Relaxed point defects in Li3NbO4 (I-43m)

Each is one defect in a periodic cell, named by the atoms that it adds and removes. Nearby atoms may have rearranged, and its site needn't be the most stable one. Unless it was free, the lattice is the bulk crystal's, which may come from another functional.

Li in place of one Nb atom (Li97Nb31O128, charge -4), relaxed in r2SCAN:
256
Lattice="8.396 8.396 -8.396 8.396 8.396 8.396 8.396 -8.396 -8.396" pbc="T T T"
O 15.677 1.005 -13.726
Li 15.842 1.034 -11.767
Li 17.838 3.154 -11.793
Li 13.609 -0.891 -11.589
O 13.613 1.126 -11.56
O 15.65 3.164 -11.533
Nb 11.404 -3.017 -11.403
Nb 13.783 3.007 -11.412
Nb 9.581 1.186 -9.578
O 11.561 -3.137 -9.537
O 13.615 3.161 -9.524
O 11.556 5.22 -9.531
O 19.957 5.275 -9.518
O 9.361 -0.956 -9.354
Li 11.707 -1.034 -9.385
O 13.728 -1.028 -9.437
O 11.467 1.034 -9.434
Li 13.488 1.009 -9.409
O 15.833 0.964 -9.351
O 9.436 3.068 -9.428
O 17.825 3.078 -9.398
Li 15.803 3.31 -9.43
Li 17.85 5.093 -9.446
O 15.75 5.332 -9.424
Li 9.431 -3.372 -9.345
Li 11.577 3.182 -9.291
Li 13.599 5.213 -9.286
Li 19.986 5.216 -7.56
Li 13.607 3.18 -7.507
Li 11.558 5.213 -7.511
Li 7.446 -3.372 -7.36
O 9.428 -3.055 -7.363
O 7.437 -0.956 -7.431
O 11.475 -1.002 -7.362
O 9.357 0.975 -7.434
Li 11.71 0.998 -7.378
O 13.725 1.039 -7.364
O 7.364 3.068 -7.355
O 15.753 3.071 -7.361
Li 9.4 3.314 -7.391
Li 17.809 3.313 -7.397
Li 15.778 5.092 -7.386
O 9.418 5.314 -7.373
O 17.823 5.328 -7.357
O 11.461 7.281 -7.391
Li 13.42 7.445 -7.361
O 15.836 7.437 -7.431
O 19.86 7.364 -7.355
Li 21.895 7.388 -7.406
O 13.737 9.427 -7.363
Li 11.551 -3.398 -7.35
Li 13.49 -1.049 -7.337
O 11.559 3.153 -7.267
O 13.627 5.218 -7.27
Nb 7.213 -7.2 -7.199
Nb 9.606 -1.194 -7.185
Nb 7.213 1.186 -7.21
Nb 15.609 1.185 -7.209
Nb 9.592 7.213 -7.199
Nb 17.977 7.213 -7.21
Nb 15.598 9.605 -7.185
Li 9.703 -5.16 -7.089
Nb 5.388 -3.017 -5.388
Nb 11.409 2.994 -5.382
Nb 13.776 5.387 -5.388
Li 11.382 11.381 -5.409
O 9.429 -1.002 -5.316
O 7.357 1.035 -5.324
O 15.76 1.041 -5.327
O 9.401 7.281 -5.331
O 17.827 7.357 -5.324
O 15.789 9.429 -5.316
Li 7.622 -5.211 -5.209
O 9.431 -5.237 -5.236
Li 9.44 -3.398 -5.241
O 7.254 -3.137 -5.231
O 13.671 -1.122 -5.229
Li 11.632 -0.985 -5.159
Li 13.612 0.836 -5.201
O 11.562 1.117 -5.229
Li 7.5 3.182 -5.215
O 9.524 3.153 -5.232
O 13.553 3.217 -5.16
Li 15.896 3.181 -5.213
O 17.92 3.163 -5.242
O 11.637 5.136 -5.154
O 7.26 5.22 -5.236
Li 9.28 5.213 -5.233
O 15.663 5.219 -5.234
Li 17.681 5.211 -5.215
O 20.027 5.157 -5.178
O 13.655 7.254 -5.231
O 22.012 7.26 -5.236
Li 19.974 7.5 -5.215
Li 11.581 7.621 -5.209
Li 22.005 9.28 -5.233
O 11.556 9.43 -5.236
Li 13.395 9.435 -5.239
O 19.945 9.524 -5.232
Li 9.703 9.702 -5.16
O 11.677 -3.074 -5.114
Li 7.407 -1.035 -5.085
Li 9.413 0.998 -5.082
Li 7.39 7.39 -5.117
Li 15.758 7.406 -5.085
Li 17.79 9.413 -5.081
Li 9.43 7.445 -3.371
Li 11.551 9.438 -3.397
Li 9.454 -1.05 -3.301
Li 7.382 1.009 -3.304
Li 15.785 0.989 -3.292
Li 17.802 7.382 -3.303
Li 15.742 9.453 -3.301
O 5.147 -3.24 -3.239
Li 7.57 -3.207 -3.206
Li 13.595 -0.964 -3.196
Li 5.203 -0.891 -3.182
Li 11.59 0.836 -3.179
O 5.231 1.126 -3.178
O 13.631 1.114 -3.16
O 7.267 3.161 -3.177
Li 9.284 3.18 -3.184
O 11.631 3.217 -3.238
O 15.656 3.16 -3.175
Li 17.677 3.162 -3.182
O 13.552 5.147 -3.239
O 5.156 5.156 -3.25
Li 7.505 5.213 -3.193
O 9.521 5.217 -3.164
Li 15.901 5.203 -3.182
O 17.918 5.231 -3.177
O 19.953 7.267 -3.176
Li 13.586 7.569 -3.205
Li 19.972 9.284 -3.184
Li 17.627 11.59 -3.179
O 20.009 11.631 -3.238
O 9.519 -3.137 -3.136
Nb 11.414 -3.065 -3.064
O 11.561 -1.122 -3.12
O 7.354 -1.029 -3.063
O 9.427 1.039 -3.067
O 11.56 7.254 -3.137
O 7.362 7.362 -3.079
O 15.764 7.353 -3.063
O 9.428 9.427 -3.054
O 17.831 9.427 -3.067
O 13.655 9.518 -3.136
Nb 13.727 11.413 -3.065
O 15.669 11.561 -3.12
O 11.677 11.677 -3.074
Nb 5.38 3.007 -3.008
Nb 13.775 2.995 -3.016
Nb 11.403 5.387 -3.016
Nb 7.198 -1.179 -1.179
Nb 1.196 1.196 -1.182
Nb 9.582 1.185 -1.183
Nb 7.216 7.216 -1.197
Nb 15.613 7.198 -1.178
Nb 9.605 9.605 -1.193
Li 11.707 -1.068 -1.067
O 3.065 1.005 -1.113
O 17.797 3.065 -1.113
O 5.259 3.165 -1.141
O 13.616 3.16 -1.135
O 11.557 5.219 -1.128
O 13.671 11.561 -1.122
Li 15.724 11.707 -1.068
Li 3.279 -1.006 -1.005
O 5.316 -1.033 -1.032
O 9.35 -0.957 -0.956
O 13.723 -1.031 -1.03
O 7.44 0.964 -0.958
O 11.464 1.041 -1.032
Li 13.499 0.989 -1.007
O 15.812 0.958 -0.98
O 9.43 3.071 -1.038
Li 7.361 3.311 -0.988
Li 15.786 3.279 -1.005
Li 9.405 5.092 -1.013
O 7.368 5.332 -1.041
O 15.759 5.316 -1.032
O 9.36 7.437 -0.955
Li 11.706 7.406 -1.034
O 13.728 7.353 -1.028
O 11.474 9.429 -1.002
O 15.835 9.35 -0.956
Li 13.49 9.454 -1.049
Li 11.632 11.632 -0.986
Li 17.781 13.499 -1.007
Li 13.595 13.595 -0.964
O 15.761 13.723 -1.03
Li 5.025 1.035 -0.949
Li 11.578 3.181 -0.895
Li 13.609 5.203 -0.89
Li 3.187 3.185 -0.772
Li 5.187 5.186 -0.82
Li 13.612 11.59 0.836
O 0.926 0.926 0.928
Li 13.609 3.162 0.886
Li 11.576 5.211 0.889
O 9.371 0.961 0.962
Li 11.71 1.004 1.005
O 13.71 1.022 1.023
O 7.393 3.078 1.035
O 15.677 3.065 1.006
O 3.16 3.159 1.036
Li 4.999 3.154 1.05
Li 9.394 3.313 1.018
O 9.435 5.328 1.032
O 7.439 7.439 0.956
O 11.467 7.357 1.035
Li 13.488 7.382 1.01
O 9.357 9.357 0.976
Li 11.709 9.413 0.999
O 13.725 9.427 1.039
Li 15.785 13.499 0.99
O 15.812 15.811 0.959
O 11.549 3.163 1.129
Li 7.346 5.094 1.059
O 13.614 5.231 1.126
O 5.259 5.26 1.124
O 11.562 11.561 1.117
O 13.631 13.631 1.114
Nb 9.581 7.213 1.187
Li 3.237 1.306 1.308
Nb 11.39 3.013 3.014
Nb 5.331 5.332 3.019
Nb 11.409 11.409 2.995
Nb 13.774 13.774 2.995
O 9.437 7.364 3.069
Li 7.41 3.237 3.237
O 9.512 3.166 3.167
O 13.532 3.241 3.242
Li 9.232 5.216 3.195
O 11.613 5.157 3.236
O 7.274 5.275 3.167
O 13.615 7.267 3.162
Li 11.577 7.5 3.183
Li 13.607 9.284 3.181
O 11.56 9.524 3.154
O 13.553 11.631 3.217
O 5.322 3.282 3.282
Li 7.328 7.329 3.312
Li 9.4 9.4 3.315
Li 9.385 7.389 5.104
O 11.637 11.637 5.137
O 5.21 5.21 5.211
Li 7.432 5.199 5.2
O 9.51 5.235 5.236
O 11.556 7.26 5.221
Li 11.558 9.281 5.214
O 7.365 7.365 5.327
O 9.419 9.419 5.315
Nb 11.391 5.379 5.38
Nb 7.212 7.212 7.212
O 9.354 7.416 7.416
